Relaxed structures from a DFT study of these cases:
- tetrakis(dimethylamido)hafnium adsorbed on a full inhibitor layer of trimethoxy(propyl)silane (bound by Si(nPr)(OMe)3 → SiC6H15O3* + ½ H2; 1.8 per nm²) on bare Pt(111)
- the reaction Hf(NMe2)4 → C8H23HfN4* + H* (by C-H scission; Hf(NMe2)4 = tetrakis(dimethylamido)hafnium) at a full inhibitor layer of trimethoxy(propyl)silane (bound by Si(nPr)(OMe)3 → SiC6H15O3* + ½ H2; 1.8 per nm²) on bare Pt(111)
- the reaction Hf(NMe2)4 → Hf(NMe2)3* + NMe2* (Hf(NMe2)4 = tetrakis(dimethylamido)hafnium) at a full inhibitor layer of trimethoxy(propyl)silane (bound by Si(nPr)(OMe)3 → SiC6H15O3* + ½ H2; 1.8 per nm²) on bare Pt(111)
- the reaction [C6H15O3Si]* + Hf(NMe2)4 → NMe2* + [C6H15O3Si]Hf(NMe2)3* (Hf(NMe2)4 = tetrakis(dimethylamido)hafnium) at a full inhibitor layer of trimethoxy(propyl)silane (bound by Si(nPr)(OMe)3 → SiC6H15O3* + ½ H2; 1.8 per nm²) on bare Pt(111)
- tetrakis(dimethylamido)hafnium adsorbed on a full inhibitor layer of trimethoxy(propyl)silane (bound by Si(nPr)(OMe)3 → SiC6H15O3* + ½ H2; 1.8 per nm²), less one molecule per cell, on bare Pt(111)
- the reaction Hf(NMe2)4 → C8H23HfN4* + H* (by C-H scission; Hf(NMe2)4 = tetrakis(dimethylamido)hafnium) at a full inhibitor layer of trimethoxy(propyl)silane (bound by Si(nPr)(OMe)3 → SiC6H15O3* + ½ H2; 1.8 per nm²), less one molecule per cell, on bare Pt(111)

They can include metastable forms and reference structures, such as a clean host or a free molecule. Learned potentials proposed many of the starting structures, and made any amorphous part.

A slab (C20H54HfN4O6Pt100Si2), relaxed in r2SCAN+rVV10 with the first 50 atoms held:
187
Lattice="13.878 0 0 -6.939 12.0187 0 0 0 27.5" pbc="T T F"
Pt 0 1.602 6
Pt 2.776 1.602 6
Pt 5.551 1.602 6
Pt 8.327 1.602 6
Pt 11.102 1.602 6
Pt -1.388 4.006 6
Pt 1.388 4.006 6
Pt 4.163 4.006 6
Pt 6.939 4.006 6
Pt 9.715 4.006 6
Pt -2.776 6.41 6
Pt 0 6.41 6
Pt 2.776 6.41 6
Pt 5.551 6.41 6
Pt 8.327 6.41 6
Pt -4.163 8.814 6
Pt -1.388 8.814 6
Pt 1.388 8.814 6
Pt 4.163 8.814 6
Pt 6.939 8.814 6
Pt -5.551 11.217 6
Pt -2.776 11.217 6
Pt 0 11.217 6
Pt 2.776 11.217 6
Pt 5.551 11.217 6
Pt 1.388 0.801 8.266
Pt 4.163 0.801 8.266
Pt 6.939 0.801 8.266
Pt 9.715 0.801 8.266
Pt 12.49 0.801 8.266
Pt 0 3.205 8.266
Pt 2.776 3.205 8.266
Pt 5.551 3.205 8.266
Pt 8.327 3.205 8.266
Pt 11.102 3.205 8.266
Pt -1.388 5.609 8.266
Pt 1.388 5.609 8.266
Pt 4.163 5.609 8.266
Pt 6.939 5.609 8.266
Pt 9.715 5.609 8.266
Pt -2.776 8.012 8.266
Pt 0 8.012 8.266
Pt 2.776 8.012 8.266
Pt 5.551 8.012 8.266
Pt 8.327 8.012 8.266
Pt -4.163 10.416 8.266
Pt -1.388 10.416 8.266
Pt 1.388 10.416 8.266
Pt 4.163 10.416 8.266
Pt 6.939 10.416 8.266
Pt 2.781 0.041 10.545
Pt 5.576 0.008 10.515
Pt 8.36 0.004 10.523
Pt 1.406 2.39 10.525
Pt 9.731 2.403 10.54
Pt -2.776 4.826 10.544
Pt -0.002 4.789 10.489
Pt 2.799 4.799 10.489
Pt 5.575 4.777 10.497
Pt 8.339 4.795 10.503
Pt -4.12 7.205 10.548
Pt 1.378 7.199 10.495
Pt 4.174 7.231 10.531
Pt 6.965 7.204 10.481
Pt -5.526 9.624 10.479
Pt -2.76 9.635 10.491
Pt 0.007 9.6 10.486
Pt 2.8 9.595 10.541
Pt 5.542 9.606 10.538
Pt 4.171 12.015 10.545
Pt 6.931 12.007 10.498
Pt 4.181 2.382 10.568
Pt 6.975 2.368 10.576
Pt 12.459 2.383 10.561
Pt -1.41 7.193 10.556
Pt 5.571 6.401 12.745
Pt 6.997 8.825 12.741
Pt 0.021 1.592 12.767
Pt 5.606 1.598 12.843
Pt -1.374 4.015 12.785
Pt 1.379 4.026 12.751
Pt 4.191 4.024 12.788
Pt 6.954 4.035 12.821
Pt 9.77 4.048 12.803
Pt 0.006 6.412 12.785
Pt 2.779 6.39 12.758
Pt 8.352 6.468 12.758
Pt -4.136 8.84 12.772
Pt -1.375 8.817 12.792
Pt 1.375 8.78 12.784
Pt 2.766 11.134 12.815
Pt -5.526 11.225 12.774
Pt -2.762 11.224 12.763
Pt 0.03 11.184 12.76
Pt 5.601 11.187 12.844
Pt 2.773 1.635 13.023
Pt 8.439 1.558 12.952
Pt 11.146 1.554 12.952
Pt 4.208 8.767 12.98
Pt -2.761 6.444 13.111
H 8.323 4.123 13.819
C 9.137 1.562 14.91
N 10.567 1.288 14.958
C 2.632 1.794 15.11
H 1.635 3.709 15.099
N 4.316 8.739 15.075
H -0.155 11.866 15.114
H 0.06 0.128 15.169
O 5.56 1.488 15.162
H 0.55 2.343 15.218
H -1.948 5.364 15.232
C -2.675 6.194 15.191
H 8.463 7.097 15.171
H 5.829 7.257 15.205
H 6.43 8.932 15.212
Hf 4.047 11.013 15.244
H 8.899 2.534 15.35
H 2.319 8.061 15.291
H -4.094 9.168 15.325
H 2.395 0.765 15.415
H 8.583 0.752 15.381
H 9.559 4.816 15.389
H 6.208 4.944 15.358
H 3.547 6.782 15.364
H 11.143 3.271 15.462
H 1.053 5.802 15.496
H -3.296 10.725 15.473
C 1.509 2.728 15.584
C 3.32 7.822 15.642
C 5.626 8.276 15.558
H 1.077 9.688 15.643
O 4.481 3.877 15.688
O -2.035 9.129 15.692
C 6.118 0.346 15.822
H 12.356 2.016 15.79
C 11.291 2.244 15.809
Si 4.255 2.274 15.841
C 9.946 5.695 15.915
O -0.14 7.427 15.91
C -3.316 9.71 15.88
C 8.811 6.682 16.128
Si -1.763 7.556 16.071
H -6.17 10.838 16.123
H -1.589 11.647 16.11
C 5.647 4.523 16.198
C 6.983 11.672 16.155
C 0.526 6.25 16.344
N 5.658 11.208 16.492
H 7.96 6.189 16.604
C 1.336 10.053 16.639
N 2.542 10.857 16.626
H 6.672 0.676 16.703
H 6.293 3.827 16.743
H 3.349 7.906 16.737
H 5.617 8.268 16.655
H 10.927 2.162 16.84
H -0.169 5.511 16.756
H 9.116 7.511 16.77
H 0.406 0.377 16.899
H 5.338 5.324 16.873
H 10.281 5.34 16.9
H -3.583 9.738 16.944
H 0.479 10.631 17.007
C 1.426 2.952 17.097
H 1.251 6.507 17.122
H 0.488 3.451 17.348
H 1.43 9.182 17.303
O 4.375 1.955 17.447
H 2.249 3.572 17.46
H 3.175 0.253 17.613
H 1.453 2.011 17.65
O -2.159 7.344 17.66
H 10.484 0.239 17.849
C 5.667 10.668 17.84
C 2.615 11.687 17.815
H 8.719 0.386 17.851
H 6.472 9.927 17.957
H 4.724 10.177 18.083
C 3.916 0.834 18.172
H 4.754 0.176 18.423
H -1.66 9.2 18.469
H 5.848 11.457 18.588
H -0.453 7.922 18.706
C -1.528 8.128 18.659
H 2.564 11.083 18.734
H 3.454 1.179 19.1
H -1.976 7.883 19.623
